Relaxed point defects in Cs2SnTe3 (C2/m)

Each is one defect in a periodic cell, named by the atoms that it adds and removes. Nearby atoms may have rearranged, and its site needn't be the most stable one. Unless it was free, the lattice is the bulk crystal's, which may come from another functional.

One Te vacancy (Cs20Sn10Te29), relaxed in HSE06+D3(BJ):
59
Lattice="5.9464 0 -9.0255 -8.7391 0 -9.6043 13.2891 19.4073 -8.736" pbc="T T T"
Te 5.709 11.608 -22.189
Te 8.669 15.659 -20.417
Sn 4.038 11.612 -20.093
Cs 1.2 7.679 -20.014
Sn 11.288 15.565 -19.852
Cs 8.543 11.728 -19.724
Te 4.461 17.33 -18.504
Te 4.676 9.563 -18.283
Te 4.654 13.709 -18.331
Te 11.875 13.467 -18.095
Te 11.829 17.598 -17.994
Cs 0.651 3.792 -17.009
Cs 0.734 11.59 -16.908
Sn -2.694 0 -16.721
Cs 7.994 15.615 -16.719
Sn 5.283 11.663 -16.526
Te 0.572 7.691 -16.349
Sn 12.495 15.507 -16.256
Te 7.914 11.717 -16.059
Te 15.139 15.486 -15.816
Cs 3.811 15.518 -14.966
Cs 3.848 7.809 -14.832
Te 3.454 3.948 -14.477
Cs 11.191 11.598 -14.543
Te 3.594 11.696 -14.441
Te 10.797 15.459 -14.187
Te -0.313 3.815 -13.197
Te 7.105 7.799 -12.874
Te 7.03 15.592 -12.908
Cs -0.483 7.718 -12.771
Cs -0.841 0 -12.696
Cs 6.716 3.898 -12.525
Cs 6.859 11.69 -12.481
Cs 14.058 15.51 -12.236
Te -4.62 3.749 -11.681
Te 2.507 0 -11.292
Te 2.802 7.827 -11.241
Sn -2.001 3.842 -11.116
Te 10.145 11.58 -10.952
Cs -5.334 0 -10.858
Sn 5.435 7.795 -10.778
Cs 2.562 3.883 -10.728
Cs 9.904 15.524 -10.439
Te -1.414 5.94 -9.359
Te -1.46 1.809 -9.258
Te 5.857 2.078 -9.189
Te 6.051 5.698 -9.016
Te 6.072 9.844 -8.968
Cs 2.023 0 -7.617
Cs 2.13 7.818 -7.593
Sn -0.794 3.9 -7.52
Te -5.931 0 -7.238
Sn 6.68 7.745 -7.211
Te 1.85 3.921 -7.08
Cs -2.537 0 -5.878
Cs 5.207 3.889 -5.651
Te 4.99 7.712 -5.126
Te 0.809 0 -4.045
Sn -0.784 0 -1.867
